Relaxed point defects in Bi2MgTe4 (R-3m)

Each is one defect in a periodic cell, named by the atoms that it adds and removes. Nearby atoms may have rearranged, and its site needn't be the most stable one. Unless it was free, the lattice is the bulk crystal's, which may come from another functional.

One Te vacancy (Bi18Mg9Te35), relaxed in r2SCAN:
62
Lattice="13.1081 0 0 -6.554 -11.3519 0 -21.8468 -12.6133 -14.2892" pbc="T T T"
Mg -21.846 -20.181 -14.274
Mg -15.295 -16.399 -14.251
Te -19.644 -18.909 -12.677
Te -10.928 -18.911 -12.677
Te -8.728 -15.129 -12.701
Te -15.288 -11.36 -12.677
Te -10.912 -11.347 -12.701
Te -6.549 -11.349 -12.699
Te -15.285 -18.946 -12.612
Te -17.496 -15.116 -12.612
Te -13.062 -15.11 -12.609
Bi -10.776 -13.789 -10.586
Bi -6.7 -13.776 -10.578
Bi -8.726 -10.266 -10.578
Bi -17.471 -17.655 -10.525
Bi -13.094 -17.66 -10.529
Bi -8.726 -17.64 -10.531
Bi -15.287 -13.862 -10.529
Bi -13.086 -10.089 -10.531
Bi -4.365 -10.088 -10.53
Te -10.882 -16.326 -8.869
Te -6.57 -16.321 -8.869
Te -13.026 -12.613 -8.869
Te -4.428 -12.613 -8.87
Te -10.866 -8.882 -8.869
Te -6.583 -8.88 -8.87
Te -15.277 -16.388 -8.826
Te -2.168 -8.82 -8.833
Te -13.118 -15.142 -5.459
Te -8.749 -15.132 -5.455
Te -10.925 -11.363 -5.455
Te -6.577 -11.365 -5.451
Te -2.196 -11.362 -5.459
Te -4.384 -7.573 -5.459
Te -4.384 -15.145 -5.449
Te -8.754 -7.576 -5.449
Te -0.01 -7.574 -5.443
Bi -2.194 -13.88 -3.751
Bi -4.375 -10.094 -3.754
Bi -6.563 -6.312 -3.751
Bi -10.931 -13.879 -3.75
Bi -6.565 -13.882 -3.741
Bi -8.751 -10.097 -3.741
Bi -0.009 -10.097 -3.744
Bi -2.195 -6.311 -3.744
Bi 2.177 -6.311 -3.731
Te -8.757 -12.624 -1.614
Te -4.363 -12.62 -1.618
Te -0.009 -12.634 -1.606
Te -6.557 -8.82 -1.618
Te -2.191 -8.833 -1.634
Te 2.173 -8.831 -1.622
Te -0.007 -5.054 -1.622
Te -4.391 -5.043 -1.606
Te 4.375 -5.042 -1.61
Mg -6.554 -11.352 -0.033
Mg -2.165 -11.358 -0.009
Mg 2.162 -11.354 -0.01
Mg -4.365 -7.548 -0.009
Mg 4.365 -7.548 -0.01
Mg -2.198 -3.802 -0.01
Mg 2.2 -3.798 -0.01
